Relaxed structures from a DFT study of the reaction O-WF5* + H2O + H2O → O-WF4(OH)* + HF + H2O (co-reactant's ligand exchange; following O-H* + WF6 → O-WF5* + HF; the grafted W is bonded to one O of the surface) on α-cristobalite SiO2(101) with 4.9 single silanols per nm²

They can include metastable forms and reference structures, such as a clean host or a free molecule. Learned potentials proposed many of the starting structures, and made any amorphous part.

A slab (F5H15O64Si32W), relaxed in r2SCAN+rVV10 with the first 40 atoms held:
117
Lattice="12.8567 0 0 -2.0524 12.6918 0 0 0 27.5" pbc="T T F"
H 7.08 2.814 6
H 3.353 5.987 6
H -0.375 9.16 6
H 8.755 12.333 6
H 1.73 0.184 6.474
H 10.859 3.357 6.474
H 7.132 6.53 6.474
H 3.405 9.703 6.474
O 5.86 1.102 7.332
O 2.133 4.275 7.332
O 11.262 7.448 7.332
O 7.535 10.621 7.332
Si 6.589 2.542 7.355
Si 2.862 5.715 7.355
Si -0.866 8.888 7.355
Si 8.264 12.061 7.355
Si 2.254 0.294 7.843
O 9.266 0.518 7.774
Si 11.383 3.467 7.843
O 5.539 3.691 7.774
Si 7.656 6.64 7.843
O 1.812 6.864 7.774
Si 3.929 9.813 7.843
O 10.942 10.037 7.774
O 0 2.816 7.898
O 9.129 5.989 7.898
O 5.402 9.162 7.898
O 1.675 12.335 7.898
Si 5.232 0.017 8.345
O 2.383 1.84 8.29
Si 1.505 3.19 8.345
O 11.512 5.013 8.29
Si 10.634 6.363 8.345
O 7.785 8.186 8.29
Si 6.907 9.536 8.345
O 4.058 11.358 8.29
O 7.806 2.577 8.414
O 4.078 5.75 8.414
O 0.351 8.923 8.414
O 9.48 12.096 8.414
Si 9.11 1.722 8.847
Si 10.775 11.236 8.849
O 10.409 2.678 8.864
Si 5.378 4.892 8.854
O 6.679 5.848 8.862
Si 1.649 8.064 8.855
O 2.952 9.021 8.864
O -0.774 12.188 8.866
O 5.247 0.638 9.836
O 1.538 3.828 9.826
O 10.669 7.016 9.817
O 6.911 10.171 9.831
O 8.946 1.147 10.348
O 10.528 10.654 10.333
O 5.202 4.309 10.35
O 1.456 7.491 10.353
O 0.147 2.127 11.25
O 9.219 5.341 11.209
Si 4.59 0.399 11.288
Si 0.895 3.564 11.278
Si 10.005 6.756 11.258
O 5.5 8.509 11.293
Si 6.289 9.916 11.295
O 1.756 11.677 11.284
O 3.593 1.612 11.646
O -0.146 4.749 11.624
O 8.984 7.953 11.608
O 5.274 11.127 11.665
Si 11.074 10.82 11.847
Si 9.469 1.38 11.863
Si 5.701 4.517 11.879
Si 1.949 7.671 11.886
O -0.317 10.16 11.957
O 10.923 0.743 12.115
O 7.176 3.901 12.104
O 3.423 7.054 12.091
O 9.58 2.942 12.236
O -1.623 12.378 12.242
O 5.815 6.08 12.254
O 2.058 9.231 12.299
Si 1.189 10.591 12.349
O 5.78 0.423 12.395
Si 12.481 1.078 12.376
O 2.057 3.602 12.403
Si 8.716 4.303 12.353
O 11.169 6.758 12.381
Si 4.957 7.442 12.399
O 7.469 9.956 12.396
Si 5.088 12.326 12.714
O 8.4 0.619 12.817
Si 3.38 2.752 12.783
O 4.666 3.729 12.84
Si -0.375 5.891 12.752
O 0.907 6.873 12.834
Si 8.771 9.069 12.765
O 10.057 10.049 12.841
O -0.154 1.73 13.849
O 8.93 4.989 13.814
O 1.29 11.303 13.801
O 5.086 8.073 13.884
H 0.741 1.668 14.209
O 3.035 2.087 14.222
H 9.825 4.932 14.175
O -0.746 5.204 14.181
O 8.425 8.357 14.181
O 4.897 11.688 14.228
H 8.755 7.465 14.331
H 5.969 8.176 14.259
H -0.287 4.395 14.428
H 3.638 1.439 14.602
H 1.533 10.767 14.561
F 5.183 0.263 15.661
F 3.099 10.356 15.729
W 4.419 11.643 15.995
F 7.723 0.235 16.414
F 5.604 10.296 16.392
F 3.884 11.723 17.766

A slab (F5H19O66Si32W), relaxed in r2SCAN+rVV10 with the first 40 atoms held:
123
Lattice="12.8567 0 0 -2.0524 12.6918 0 0 0 27.5" pbc="T T F"
H 7.08 2.814 6
H 3.353 5.987 6
H -0.375 9.16 6
H 8.755 12.333 6
H 1.73 0.184 6.474
H 10.859 3.357 6.474
H 7.132 6.53 6.474
H 3.405 9.703 6.474
O 5.86 1.102 7.332
O 2.133 4.275 7.332
O 11.262 7.448 7.332
O 7.535 10.621 7.332
Si 6.589 2.542 7.355
Si 2.862 5.715 7.355
Si -0.866 8.888 7.355
Si 8.264 12.061 7.355
Si 2.254 0.294 7.843
O 9.266 0.518 7.774
Si 11.383 3.467 7.843
O 5.539 3.691 7.774
Si 7.656 6.64 7.843
O 1.812 6.864 7.774
Si 3.929 9.813 7.843
O 10.942 10.037 7.774
O 0 2.816 7.898
O 9.129 5.989 7.898
O 5.402 9.162 7.898
O 1.675 12.335 7.898
Si 5.232 0.017 8.345
O 2.383 1.84 8.29
Si 1.505 3.19 8.345
O 11.512 5.013 8.29
Si 10.634 6.363 8.345
O 7.785 8.186 8.29
Si 6.907 9.536 8.345
O 4.058 11.358 8.29
O 7.806 2.577 8.414
O 4.078 5.75 8.414
O 0.351 8.923 8.414
O 9.48 12.096 8.414
Si 9.11 1.724 8.846
Si 1.642 8.062 8.848
Si 10.773 11.238 8.844
O 10.411 2.677 8.863
Si 5.379 4.896 8.861
O 6.682 5.848 8.861
O 2.949 9.017 8.868
O -0.771 12.183 8.868
O 1.561 3.817 9.832
O 10.713 7.023 9.806
O 5.261 0.601 9.851
O 6.912 10.124 9.857
O 8.949 1.16 10.349
O 1.381 7.464 10.323
O 10.487 10.672 10.324
O 5.211 4.361 10.379
O 9.267 5.307 11.149
O 0.232 2.053 11.227
Si 10.051 6.72 11.234
Si 4.659 0.367 11.326
Si 0.943 3.505 11.286
Si 6.321 9.876 11.343
O 5.48 8.499 11.356
O 1.823 11.643 11.385
O 9.018 7.905 11.579
O 3.648 1.572 11.671
O -0.13 4.654 11.655
O 5.358 11.118 11.734
Si 1.929 7.589 11.836
O -0.308 10.108 11.808
Si 11.085 10.787 11.818
Si 9.505 1.387 11.854
Si 5.719 4.55 11.912
O 3.405 6.961 11.919
O 10.964 0.736 12.054
O 7.206 3.947 12.094
O 9.615 2.947 12.243
Si 8.755 4.311 12.327
O 2.054 9.145 12.275
Si 1.171 10.492 12.312
O -1.588 12.327 12.279
O 5.847 0.395 12.426
Si 12.517 1.037 12.358
O 2.1 3.534 12.419
O 5.791 6.097 12.375
O 11.205 6.704 12.363
Si 4.869 7.431 12.423
O 7.509 9.849 12.444
O 8.464 0.638 12.828
Si 3.442 2.717 12.805
Si -0.36 5.817 12.761
O 0.931 6.787 12.825
Si 8.841 8.993 12.762
O 10.103 10.002 12.827
Si 5.168 12.32 12.788
O 4.712 3.708 12.855
O -0.158 1.719 13.824
O 8.987 5.061 13.758
O 4.763 8.099 13.888
O 1.13 10.93 13.881
H 8.859 7.243 14.133
O 3.143 2.028 14.246
H 9.861 4.947 14.159
O -0.748 5.152 14.193
O 8.685 8.196 14.175
H 1.235 11.843 14.17
H 0.698 1.612 14.255
O 5.042 11.738 14.304
H -0.343 4.309 14.421
H 5.448 7.896 14.61
H 3.871 1.671 14.769
H 2.404 10.3 14.806
H 3.725 9.387 14.856
O 3.203 10.066 15.338
H 7.307 8.032 15.362
F 2.661 12.405 15.368
O 6.472 7.731 15.76
F 6.519 0.966 15.98
W 4.377 11.785 16.034
F 5.296 10.148 16.338
H 6.219 8.434 16.371
F 5.873 12.237 17.04
F 3.407 11.548 17.583

A slab (F5H19O66Si32W), relaxed in r2SCAN+rVV10 with the first 40 atoms held:
123
Lattice="12.8567 0 0 -2.0524 12.6918 0 0 0 27.5" pbc="T T F"
H 7.08 2.814 6
H 3.353 5.987 6
H -0.375 9.16 6
H 8.755 12.333 6
H 1.73 0.184 6.474
H 10.859 3.357 6.474
H 7.132 6.53 6.474
H 3.405 9.703 6.474
O 5.86 1.102 7.332
O 2.133 4.275 7.332
O 11.262 7.448 7.332
O 7.535 10.621 7.332
Si 6.589 2.542 7.355
Si 2.862 5.715 7.355
Si -0.866 8.888 7.355
Si 8.264 12.061 7.355
Si 2.254 0.294 7.843
O 9.266 0.518 7.774
Si 11.383 3.467 7.843
O 5.539 3.691 7.774
Si 7.656 6.64 7.843
O 1.812 6.864 7.774
Si 3.929 9.813 7.843
O 10.942 10.037 7.774
O 0 2.816 7.898
O 9.129 5.989 7.898
O 5.402 9.162 7.898
O 1.675 12.335 7.898
Si 5.232 0.017 8.345
O 2.383 1.84 8.29
Si 1.505 3.19 8.345
O 11.512 5.013 8.29
Si 10.634 6.363 8.345
O 7.785 8.186 8.29
Si 6.907 9.536 8.345
O 4.058 11.358 8.29
O 7.806 2.577 8.414
O 4.078 5.75 8.414
O 0.351 8.923 8.414
O 9.48 12.096 8.414
Si 9.11 1.723 8.848
Si 10.772 11.236 8.845
O 10.409 2.679 8.863
Si 5.378 4.891 8.851
O 6.678 5.85 8.864
Si 1.65 8.065 8.858
O 2.955 9.019 8.863
O -0.774 12.184 8.868
O 5.249 0.633 9.838
O 1.543 3.828 9.826
O 10.692 7.017 9.814
O 6.906 10.151 9.844
O 5.197 4.299 10.343
O 10.475 10.653 10.318
O 8.956 1.16 10.354
O 1.472 7.5 10.363
O 0.176 2.106 11.243
O 9.227 5.316 11.162
Si 10.019 6.724 11.239
Si 4.613 0.379 11.301
Si 0.915 3.547 11.281
O 5.474 8.522 11.332
Si 6.291 9.918 11.315
O 1.81 11.642 11.297
O -0.137 4.723 11.633
O 8.98 7.912 11.582
O 3.602 1.582 11.661
O 5.313 11.14 11.709
O -0.316 10.138 11.817
Si 11.078 10.801 11.809
Si 9.485 1.389 11.869
Si 5.7 4.496 11.869
Si 1.932 7.682 11.909
O 10.94 0.75 12.111
O 7.185 3.899 12.084
O 3.406 7.062 12.148
O 5.808 6.067 12.235
O -1.623 12.349 12.23
O 9.599 2.953 12.252
Si 8.722 4.303 12.329
O 2.041 9.233 12.34
Si 1.148 10.585 12.345
O 5.806 0.426 12.4
Si 12.503 1.061 12.371
O 2.079 3.586 12.401
O 11.16 6.723 12.381
Si 4.949 7.421 12.402
O 7.483 9.906 12.414
Si 8.805 9.036 12.724
O 8.425 0.64 12.828
Si 3.393 2.724 12.798
O 4.678 3.71 12.837
Si -0.376 5.864 12.758
O 0.89 6.863 12.836
O 10.084 10.009 12.822
Si 5.112 12.341 12.767
O -0.119 1.707 13.843
O 8.931 5.052 13.767
O 0.994 11.262 13.791
O 5.177 7.997 13.922
H 0.776 1.632 14.205
O 3.047 2.083 14.24
H 9.806 4.94 14.166
O -0.749 5.178 14.186
H 8.796 7.347 14.206
H 6.1 7.952 14.203
O 8.515 8.273 14.153
O 4.944 11.736 14.275
H -0.306 4.357 14.423
H 1.633 11.076 14.496
H 3.649 1.446 14.651
F 4.818 0.105 15.466
H 4.62 9.16 15.472
F 2.922 10.505 15.466
H 8 9.064 15.694
W 4.286 11.768 16.01
F 6.824 0.864 16.219
O 4.977 9.759 16.15
H 5.98 9.613 16.254
O 7.483 9.386 16.455
H 7.83 10.252 16.691
F 5.99 11.718 16.826
F 3.554 11.619 17.696

A slab (F5H19O66Si32W), relaxed in r2SCAN+rVV10 with the first 40 atoms held:
123
Lattice="12.8567 0 0 -2.0524 12.6918 0 0 0 27.5" pbc="T T F"
H 7.08 2.814 6
H 3.353 5.987 6
H -0.375 9.16 6
H 8.755 12.333 6
H 1.73 0.184 6.474
H 10.859 3.357 6.474
H 7.132 6.53 6.474
H 3.405 9.703 6.474
O 5.86 1.102 7.332
O 2.133 4.275 7.332
O 11.262 7.448 7.332
O 7.535 10.621 7.332
Si 6.589 2.542 7.355
Si 2.862 5.715 7.355
Si -0.866 8.888 7.355
Si 8.264 12.061 7.355
Si 2.254 0.294 7.843
O 9.266 0.518 7.774
Si 11.383 3.467 7.843
O 5.539 3.691 7.774
Si 7.656 6.64 7.843
O 1.812 6.864 7.774
Si 3.929 9.813 7.843
O 10.942 10.037 7.774
O 0 2.816 7.898
O 9.129 5.989 7.898
O 5.402 9.162 7.898
O 1.675 12.335 7.898
Si 5.232 0.017 8.345
O 2.383 1.84 8.29
Si 1.505 3.19 8.345
O 11.512 5.013 8.29
Si 10.634 6.363 8.345
O 7.785 8.186 8.29
Si 6.907 9.536 8.345
O 4.058 11.358 8.29
O 7.806 2.577 8.414
O 4.078 5.75 8.414
O 0.351 8.923 8.414
O 9.48 12.096 8.414
Si 9.111 1.72 8.843
Si 10.78 11.238 8.848
O 10.405 2.683 8.864
Si 5.377 4.892 8.852
O 6.68 5.847 8.864
Si 1.649 8.063 8.852
O 2.952 9.02 8.865
O -0.773 12.192 8.864
O 5.23 0.64 9.839
O 1.534 3.877 9.797
O 10.648 6.995 9.83
O 6.908 10.176 9.831
O 8.971 1.103 10.329
O 5.205 4.298 10.346
O 1.448 7.477 10.343
O 10.573 10.657 10.338
O 0.173 2.179 11.229
Si 4.612 0.442 11.32
Si 0.907 3.621 11.254
O 9.187 5.417 11.338
Si 10.012 6.81 11.297
O 5.513 8.531 11.316
Si 6.293 9.943 11.303
O 1.809 11.707 11.375
O -0.151 4.791 11.607
O 9.034 8.045 11.629
O 3.603 1.647 11.672
O 5.277 11.153 11.678
Si 9.52 1.366 11.83
Si -1.716 10.869 11.84
Si 5.708 4.52 11.868
Si 1.976 7.657 11.864
O 3.447 7.019 12.033
O -0.263 10.191 11.99
O 10.984 0.759 12.1
O 9.609 2.946 12.125
O 7.173 3.867 12.115
O 5.853 6.084 12.218
O -1.542 12.433 12.189
O 2.096 3.689 12.337
O 2.115 9.217 12.255
O 5.845 0.511 12.386
Si 12.54 1.116 12.356
Si 8.719 4.267 12.371
O 11.193 6.808 12.402
Si 4.968 7.429 12.381
O 7.477 9.998 12.401
Si 1.255 10.578 12.398
Si 5.123 12.368 12.722
O 8.47 0.617 12.809
Si 3.369 2.798 12.804
Si -0.357 5.919 12.752
O 0.938 6.884 12.837
Si 8.814 9.172 12.776
O 10.098 10.151 12.847
O 4.695 3.743 12.863
O -0.082 1.759 13.828
O 8.886 4.738 13.922
O 5.043 8.011 13.885
O 1.38 11.169 13.897
H 6.553 2.66 13.959
H 0.827 1.735 14.167
O 2.982 2.161 14.219
H 9.797 4.843 14.229
O -0.732 5.22 14.175
O 8.487 8.512 14.22
O 4.93 11.733 14.236
H 5.902 8.156 14.298
H -0.252 4.423 14.423
H 1.771 10.613 14.577
H 9.179 8.041 14.689
O 6.872 2.476 14.852
H 3.569 2.266 15.03
H 7.573 3.128 14.983
F 3.438 10.038 15.635
F 6.072 9.887 15.762
H 5.426 2.545 15.854
W 4.825 11.23 15.99
O 4.533 2.485 16.258
F 3.524 12.499 16.373
F 6.13 12.43 16.479
H 4.561 1.668 16.764
F 4.725 10.716 17.769

A slab (F5H19O66Si32W), relaxed in r2SCAN+rVV10 with the first 40 atoms held:
123
Lattice="12.8567 0 0 -2.0524 12.6918 0 0 0 27.5" pbc="T T F"
H 7.08 2.814 6
H 3.353 5.987 6
H -0.375 9.16 6
H 8.755 12.333 6
H 1.73 0.184 6.474
H 10.859 3.357 6.474
H 7.132 6.53 6.474
H 3.405 9.703 6.474
O 5.86 1.102 7.332
O 2.133 4.275 7.332
O 11.262 7.448 7.332
O 7.535 10.621 7.332
Si 6.589 2.542 7.355
Si 2.862 5.715 7.355
Si -0.866 8.888 7.355
Si 8.264 12.061 7.355
Si 2.254 0.294 7.843
O 9.266 0.518 7.774
Si 11.383 3.467 7.843
O 5.539 3.691 7.774
Si 7.656 6.64 7.843
O 1.812 6.864 7.774
Si 3.929 9.813 7.843
O 10.942 10.037 7.774
O 0 2.816 7.898
O 9.129 5.989 7.898
O 5.402 9.162 7.898
O 1.675 12.335 7.898
Si 5.232 0.017 8.345
O 2.383 1.84 8.29
Si 1.505 3.19 8.345
O 11.512 5.013 8.29
Si 10.634 6.363 8.345
O 7.785 8.186 8.29
Si 6.907 9.536 8.345
O 4.058 11.358 8.29
O 7.806 2.577 8.414
O 4.078 5.75 8.414
O 0.351 8.923 8.414
O 9.48 12.096 8.414
Si 9.101 1.72 8.837
Si 5.378 4.893 8.845
O 10.41 2.666 8.868
O 6.68 5.848 8.863
Si 1.652 8.065 8.851
O 2.952 9.025 8.863
Si 10.777 11.237 8.856
O -0.774 12.192 8.865
O 5.256 0.653 9.83
O 1.528 3.786 9.849
O 10.695 6.994 9.827
O 6.932 10.185 9.826
O 8.849 1.12 10.313
O 5.182 4.3 10.332
O 1.489 7.478 10.345
O 10.574 10.674 10.356
Si 4.644 0.401 11.296
Si 0.957 3.572 11.343
O 9.321 5.314 11.279
Si 10.094 6.73 11.3
O 5.588 8.468 11.263
Si 6.35 9.887 11.297
O 1.81 11.685 11.297
O 0.227 2.134 11.432
O 9.054 7.917 11.64
O 3.651 1.6 11.703
O -0.061 4.763 11.705
O 5.305 11.061 11.711
O 10.935 0.616 11.83
Si 9.487 1.311 11.78
Si 5.798 4.488 11.817
O 7.26 3.823 11.919
Si 2.032 7.667 11.86
Si -1.735 10.825 11.876
O 3.508 7.038 12.039
O -0.257 10.183 11.988
O 9.65 2.856 12.187
O 5.922 6.046 12.208
O 2.146 9.235 12.248
Si 8.777 4.217 12.34
O -1.615 12.373 12.326
O 5.861 0.423 12.374
Si 12.397 1.025 12.39
O 2.172 3.635 12.421
O 11.268 6.769 12.406
Si 5.048 7.396 12.36
O 7.535 9.93 12.389
Si 1.264 10.581 12.351
Si 5.145 12.298 12.711
O 8.485 0.552 12.815
Si 3.493 2.787 12.79
O 4.801 3.721 12.833
Si -0.274 5.921 12.831
O 1.012 6.908 12.844
Si 8.834 9.044 12.779
O 10.12 10.021 12.859
O 8.901 4.806 13.833
O 1.432 11.265 13.815
O 12.174 1.568 13.898
O 5.184 8.012 13.853
H 6.074 8.08 14.221
O 8.466 8.355 14.204
O 3.216 2.196 14.287
O -0.543 5.313 14.293
O 4.924 11.728 14.26
H -0.014 2.084 14.398
H 8.89 7.518 14.421
H 9.302 4.18 14.483
H 1.555 10.697 14.578
H 3.854 1.581 14.671
H 0.072 4.663 14.668
H 10.662 2.381 14.777
H 1.841 2.861 15.133
O 10.002 2.824 15.337
O 0.93 3.155 15.346
F 5.298 0.552 15.566
H 9.387 2.132 15.598
F 3.193 10.676 16.034
W 4.529 11.957 16.024
F 7.875 0.596 16.149
H 0.808 3.038 16.292
F 5.73 10.692 16.593
F 4.111 12.363 17.785

A slab (F5H15O64Si32W), relaxed in r2SCAN+rVV10 with the first 40 atoms held:
117
Lattice="12.8567 0 0 -2.0524 12.6918 0 0 0 27.5" pbc="T T F"
H 7.08 2.814 6
H 3.353 5.987 6
H -0.375 9.16 6
H 8.755 12.333 6
H 1.73 0.184 6.474
H 10.859 3.357 6.474
H 7.132 6.53 6.474
H 3.405 9.703 6.474
O 5.86 1.102 7.332
O 2.133 4.275 7.332
O 11.262 7.448 7.332
O 7.535 10.621 7.332
Si 6.589 2.542 7.355
Si 2.862 5.715 7.355
Si -0.866 8.888 7.355
Si 8.264 12.061 7.355
Si 2.254 0.294 7.843
O 9.266 0.518 7.774
Si 11.383 3.467 7.843
O 5.539 3.691 7.774
Si 7.656 6.64 7.843
O 1.812 6.864 7.774
Si 3.929 9.813 7.843
O 10.942 10.037 7.774
O 0 2.816 7.898
O 9.129 5.989 7.898
O 5.402 9.162 7.898
O 1.675 12.335 7.898
Si 5.232 0.017 8.345
O 2.383 1.84 8.29
Si 1.505 3.19 8.345
O 11.512 5.013 8.29
Si 10.634 6.363 8.345
O 7.785 8.186 8.29
Si 6.907 9.536 8.345
O 4.058 11.358 8.29
O 7.806 2.577 8.414
O 4.078 5.75 8.414
O 0.351 8.923 8.414
O 9.48 12.096 8.414
Si 9.109 1.722 8.847
Si 10.775 11.236 8.849
O 10.409 2.678 8.864
Si 5.378 4.892 8.854
O 6.679 5.849 8.863
Si 1.649 8.064 8.854
O 2.952 9.021 8.864
O -0.774 12.188 8.866
O 5.246 0.638 9.836
O 1.538 3.828 9.826
O 10.671 7.016 9.816
O 6.909 10.171 9.831
O 8.945 1.148 10.349
O 5.202 4.308 10.35
O 10.528 10.655 10.333
O 1.456 7.491 10.352
O 0.15 2.126 11.25
O 9.22 5.34 11.206
Si 4.589 0.4 11.289
Si 0.895 3.564 11.278
Si 10.005 6.756 11.256
O 5.498 8.51 11.295
Si 6.289 9.916 11.296
O 1.757 11.677 11.285
O 3.592 1.612 11.646
O -0.147 4.748 11.622
O 8.983 7.952 11.605
O 5.275 11.127 11.669
Si 11.074 10.819 11.847
Si 9.469 1.382 11.864
Si 5.701 4.517 11.879
Si 1.948 7.67 11.886
O -0.317 10.16 11.956
O 10.924 0.744 12.114
O 7.176 3.902 12.106
O 3.422 7.053 12.09
O 9.581 2.944 12.238
O -1.624 12.376 12.244
O 5.814 6.081 12.253
O 2.058 9.23 12.298
Si 1.19 10.59 12.35
O 5.782 0.427 12.394
Si 12.481 1.077 12.376
O 2.058 3.605 12.401
Si 8.717 4.304 12.352
O 11.168 6.757 12.38
Si 4.956 7.442 12.399
O 7.47 9.955 12.396
Si 5.089 12.329 12.715
O 8.402 0.621 12.819
Si 3.379 2.753 12.783
O 4.666 3.729 12.839
Si -0.376 5.89 12.751
O 0.905 6.872 12.833
Si 8.772 9.067 12.764
O 10.057 10.047 12.84
O -0.152 1.732 13.848
O 8.931 4.995 13.812
O 1.29 11.3 13.802
O 5.084 8.07 13.885
H 0.743 1.671 14.208
O 3.033 2.089 14.222
H 9.828 4.94 14.171
O -0.749 5.201 14.178
O 8.428 8.349 14.179
O 4.894 11.698 14.233
H 8.745 7.45 14.317
H 5.967 8.174 14.26
H -0.297 4.388 14.421
H 3.639 1.446 14.607
H 1.546 10.768 14.561
F 5.171 0.302 15.628
F 3.092 10.393 15.748
W 4.406 11.69 15.998
F 7.705 0.294 16.395
F 5.59 10.354 16.433
F 3.857 11.808 17.762

A slab (F4H16O65Si32W), relaxed in r2SCAN+rVV10 with the first 40 atoms held:
118
Lattice="12.8567 0 0 -2.0524 12.6918 0 0 0 27.5" pbc="T T F"
H 7.08 2.814 6
H 3.353 5.987 6
H -0.375 9.16 6
H 8.755 12.333 6
H 1.73 0.184 6.474
H 10.859 3.357 6.474
H 7.132 6.53 6.474
H 3.405 9.703 6.474
O 5.86 1.102 7.332
O 2.133 4.275 7.332
O 11.262 7.448 7.332
O 7.535 10.621 7.332
Si 6.589 2.542 7.355
Si 2.862 5.715 7.355
Si -0.866 8.888 7.355
Si 8.264 12.061 7.355
Si 2.254 0.294 7.843
O 9.266 0.518 7.774
Si 11.383 3.467 7.843
O 5.539 3.691 7.774
Si 7.656 6.64 7.843
O 1.812 6.864 7.774
Si 3.929 9.813 7.843
O 10.942 10.037 7.774
O 0 2.816 7.898
O 9.129 5.989 7.898
O 5.402 9.162 7.898
O 1.675 12.335 7.898
Si 5.232 0.017 8.345
O 2.383 1.84 8.29
Si 1.505 3.19 8.345
O 11.512 5.013 8.29
Si 10.634 6.363 8.345
O 7.785 8.186 8.29
Si 6.907 9.536 8.345
O 4.058 11.358 8.29
O 7.806 2.577 8.414
O 4.078 5.75 8.414
O 0.351 8.923 8.414
O 9.48 12.096 8.414
Si 9.111 1.724 8.845
O 10.409 2.681 8.862
Si 5.377 4.889 8.852
O 6.676 5.85 8.863
Si 1.646 8.064 8.85
O 2.954 9.016 8.866
Si 10.78 11.237 8.853
O -0.773 12.191 8.865
O 5.257 0.622 9.843
O 1.553 3.844 9.816
O 10.641 7.033 9.817
O 6.9 10.154 9.836
O 8.958 1.154 10.346
O 5.201 4.27 10.332
O 1.408 7.493 10.341
O 10.582 10.665 10.352
O 0.179 2.118 11.213
O 9.208 5.359 11.208
Si 4.627 0.381 11.308
Si 0.912 3.56 11.262
Si 10.01 6.762 11.273
Si 6.289 9.945 11.312
O 1.819 11.643 11.327
O 5.491 8.545 11.382
O -0.147 4.727 11.609
O 3.603 1.579 11.652
O 8.99 7.945 11.695
O 5.297 11.175 11.664
Si 9.491 1.405 11.855
Si 5.712 4.486 11.855
Si 1.948 7.627 11.859
Si -1.732 10.845 11.869
O 3.422 6.986 11.965
O -0.268 10.195 12.034
O 10.946 0.76 12.1
O 7.188 3.87 12.081
O 9.619 2.971 12.215
O 5.839 6.059 12.179
Si 8.717 4.305 12.343
O 2.094 9.175 12.314
O -1.596 12.403 12.27
O 5.808 0.442 12.421
Si 12.5 1.101 12.363
O 2.077 3.602 12.382
O 11.194 6.749 12.371
Si 4.937 7.38 12.375
O 7.503 10.016 12.377
Si 1.263 10.561 12.404
Si -0.365 5.859 12.748
O 8.425 0.672 12.818
Si 3.389 2.737 12.769
O 4.677 3.712 12.829
O 0.928 6.829 12.83
Si 8.791 9.128 12.776
Si 5.125 12.355 12.751
O 10.091 10.077 12.853
O -0.143 1.803 13.817
O 8.898 4.995 13.807
O 5.102 7.802 13.919
O 1.423 11.226 13.874
H 0.752 1.752 14.182
O 3.015 2.075 14.206
H 9.79 4.964 14.179
O -0.736 5.154 14.166
O 5.028 11.702 14.238
H -0.383 4.272 14.33
O 8.431 8.519 14.258
H 8.496 7.564 14.374
H 4.457 8.373 14.358
H 3.527 1.323 14.521
H 1.898 10.741 14.557
H 7.068 9.26 15.066
F 3.721 9.664 15.299
O 6.398 9.823 15.532
W 5.024 10.928 15.922
F 3.511 11.977 16.289
F 6.072 12.253 16.654
F 4.788 10.186 17.603

A slab (F4H16O65Si32W), relaxed in r2SCAN+rVV10 with the first 40 atoms held:
118
Lattice="12.8567 0 0 -2.0524 12.6918 0 0 0 27.5" pbc="T T F"
H 7.08 2.814 6
H 3.353 5.987 6
H -0.375 9.16 6
H 8.755 12.333 6
H 1.73 0.184 6.474
H 10.859 3.357 6.474
H 7.132 6.53 6.474
H 3.405 9.703 6.474
O 5.86 1.102 7.332
O 2.133 4.275 7.332
O 11.262 7.448 7.332
O 7.535 10.621 7.332
Si 6.589 2.542 7.355
Si 2.862 5.715 7.355
Si -0.866 8.888 7.355
Si 8.264 12.061 7.355
Si 2.254 0.294 7.843
O 9.266 0.518 7.774
Si 11.383 3.467 7.843
O 5.539 3.691 7.774
Si 7.656 6.64 7.843
O 1.812 6.864 7.774
Si 3.929 9.813 7.843
O 10.942 10.037 7.774
O 0 2.816 7.898
O 9.129 5.989 7.898
O 5.402 9.162 7.898
O 1.675 12.335 7.898
Si 5.232 0.017 8.345
O 2.383 1.84 8.29
Si 1.505 3.19 8.345
O 11.512 5.013 8.29
Si 10.634 6.363 8.345
O 7.785 8.186 8.29
Si 6.907 9.536 8.345
O 4.058 11.358 8.29
O 7.806 2.577 8.414
O 4.078 5.75 8.414
O 0.351 8.923 8.414
O 9.48 12.096 8.414
Si 9.11 1.723 8.846
Si 1.645 8.066 8.849
O 10.409 2.678 8.863
Si 5.378 4.892 8.855
O 6.678 5.85 8.864
O 2.955 9.014 8.867
Si 10.778 11.237 8.851
O -0.773 12.189 8.865
O 5.258 0.626 9.841
O 1.551 3.834 9.821
O 10.671 7.018 9.816
O 6.908 10.144 9.844
O 8.948 1.15 10.347
O 1.399 7.497 10.339
O 10.553 10.66 10.34
O 5.198 4.317 10.355
O 0.179 2.099 11.218
O 9.22 5.337 11.197
Si 4.624 0.36 11.299
Si 0.912 3.541 11.269
Si 10.014 6.748 11.259
Si 6.313 9.908 11.324
O 1.82 11.62 11.291
O 5.51 8.502 11.356
O -0.145 4.708 11.623
O 8.997 7.941 11.626
O 3.599 1.552 11.656
O 5.307 11.123 11.693
Si 9.482 1.386 11.858
Si 5.699 4.494 11.887
Si 1.923 7.632 11.86
Si 11.103 10.82 11.855
O 3.4 6.99 11.971
O -0.283 10.167 11.969
O 10.94 0.747 12.091
O 7.182 3.894 12.093
O 9.597 2.949 12.232
Si 8.721 4.302 12.344
O 5.798 6.057 12.297
O 2.075 9.175 12.329
O -1.604 12.376 12.263
O 5.808 0.407 12.409
Si 12.496 1.076 12.361
O 2.078 3.576 12.389
O 11.183 6.729 12.375
Si 4.908 7.394 12.374
O 7.5 9.939 12.415
Si 1.23 10.559 12.372
O 8.423 0.635 12.82
Si 3.386 2.706 12.777
O 4.674 3.682 12.836
Si -0.375 5.846 12.754
O 0.914 6.824 12.831
Si 8.808 9.057 12.789
O 10.086 10.047 12.842
Si 5.122 12.322 12.754
O -0.15 1.769 13.819
O 8.916 5.001 13.802
O 1.333 11.263 13.826
O 4.971 7.966 13.904
H 0.737 1.694 14.197
O 3.024 2.043 14.215
H 9.807 4.958 14.175
O -0.739 5.147 14.176
H 4.169 8.388 14.247
O 8.541 8.355 14.222
H 8.662 7.401 14.285
O 4.985 11.689 14.252
H -0.372 4.274 14.351
H 3.531 1.285 14.523
H 1.778 10.794 14.541
H 5.993 8.924 15.07
F 3.38 9.769 15.242
O 5.904 9.664 15.712
W 4.691 11 15.944
F 3.19 12.128 16.026
F 5.82 12.22 16.722
F 4.221 10.437 17.644
